Relaxed structures: Y4FeZn3

One point defect at a time was put into Y4FeZn3: Zn-on-Fe antisite; Zn-on-Y antisite (8-fold site). The perfect cell has 32 atoms. Its lattice was held, and the atoms relaxed.

Y4FeZn3 (P4/mmm), spin-polarized, relaxed in r2SCAN+rVV10:
{"group": "P4/mmm", "cell": {"a": 3.536, "c": 14.084}, "sites": [["Fe", "1c", 0.5, 0.5, 0], ["Y", "2g", 0, 0, 0.1187], ["Y", "2g", 0, 0, 0.373], ["Zn", "1d", 0.5, 0.5, 0.5], ["Zn", "2h", 0.5, 0.5, 0.2467]]}

A neutral Zn-on-Fe antisite in Y4FeZn3 (P4/mmm), 32-atom cell, spin-polarized, relaxed in r2SCAN:
{"group": "I4/mmm", "cell": {"a": 7.104, "c": 28.298}, "sites": [["Fe", "2b", 0, 0, 0.5], ["Fe", "4c", 0, 0.5, 0], ["Y", "16m", 0.2487, 0.2487, 0.4394], ["Y", "16m", 0.2497, 0.2497, 0.3131], ["Zn", "2a", 0, 0, 0], ["Zn", "4d", 0, 0.5, 0.25], ["Zn", "4e", 0, 0, 0.1249], ["Zn", "4e", 0, 0, 0.2498], ["Zn", "4e", 0, 0, 0.3761], ["Zn", "8g", 0, 0.5, 0.1241]]}

A neutral Zn-on-Fe antisite in Y4FeZn3 (P4/mmm), 32-atom cell, spin-polarized, relaxed in PBEsol:
{"group": "I4/mmm", "cell": {"a": 6.898, "c": 28.156}, "sites": [["Fe", "2a", 0, 0, 0], ["Fe", "4c", 0, 0.5, 0], ["Y", "16m", 0.2443, 0.2443, 0.0573], ["Y", "16m", 0.2489, 0.2489, 0.3138], ["Zn", "2b", 0, 0, 0.5], ["Zn", "4d", 0, 0.5, 0.25], ["Zn", "4e", 0, 0, 0.124], ["Zn", "4e", 0, 0, 0.2495], ["Zn", "4e", 0, 0, 0.3785], ["Zn", "8g", 0, 0.5, 0.1226]]}

A neutral Zn-on-Fe antisite in Y4FeZn3 (P4/mmm), 32-atom cell, spin-polarized, relaxed in r2SCAN+rVV10:
{"group": "I4/mmm", "cell": {"a": 7.072, "c": 28.169}, "sites": [["Fe", "2b", 0, 0, 0.5], ["Fe", "4c", 0, 0.5, 0], ["Y", "16m", 0.2487, 0.2487, 0.4394], ["Y", "16m", 0.2497, 0.2497, 0.3131], ["Zn", "2a", 0, 0, 0], ["Zn", "4d", 0, 0.5, 0.25], ["Zn", "4e", 0, 0, 0.1248], ["Zn", "4e", 0, 0, 0.2498], ["Zn", "4e", 0, 0, 0.3761], ["Zn", "8g", 0, 0.5, 0.1241]]}

A neutral Zn-on-Y antisite (8-fold site) in Y4FeZn3 (P4/mmm), 32-atom cell, spin-polarized, relaxed in PBEsol:
{"group": "I4mm", "cell": {"a": 6.898, "c": 28.156}, "sites": [["Fe", "8c", 0.2455, 0.2455, 0.5006], ["Y", "2a", 0, 0, 0.058], ["Y", "2a", 0, 0, 0.3145], ["Y", "2a", 0, 0, 0.443], ["Y", "2a", 0, 0, 0.561], ["Y", "2a", 0, 0, 0.6844], ["Y", "2a", 0, 0, 0.8047], ["Y", "2a", 0, 0, 0.945], ["Y", "4b", 0, 0.5, 0.0582], ["Y", "4b", 0, 0.5, 0.1868], ["Y", "4b", 0, 0.5, 0.3135], ["Y", "4b", 0, 0.5, 0.4434], ["Zn", "2a", 0, 0, 0.1854], ["Zn", "8c", 0.2248, 0.2248, 0.2451], ["Zn", "8c", 0.2271, 0.2271, 0.1281], ["Zn", "8c", 0.2315, 0.2315, 0.8763]]}

A neutral Zn-on-Y antisite (8-fold site) in Y4FeZn3 (P4/mmm), 32-atom cell, spin-polarized, relaxed in r2SCAN+rVV10 (doubtful):
{"group": "I4mm", "cell": {"a": 7.072, "c": 28.169}, "sites": [["Fe", "8c", 0.189, 0.189, 0.4998], ["Y", "2a", 0, 0, 0.0631], ["Y", "2a", 0, 0, 0.3085], ["Y", "2a", 0, 0, 0.4218], ["Y", "2a", 0, 0, 0.5789], ["Y", "2a", 0, 0, 0.6891], ["Y", "2a", 0, 0, 0.8026], ["Y", "2a", 0, 0, 0.9464], ["Y", "4b", 0, 0.5, 0.0614], ["Y", "4b", 0, 0.5, 0.1873], ["Y", "4b", 0, 0.5, 0.313], ["Y", "4b", 0, 0.5, 0.439], ["Zn", "2a", 0, 0, 0.1886], ["Zn", "8c", 0.2196, 0.2196, 0.8745], ["Zn", "8c", 0.2198, 0.2198, 0.132], ["Zn", "8c", 0.227, 0.227, 0.2436]]}
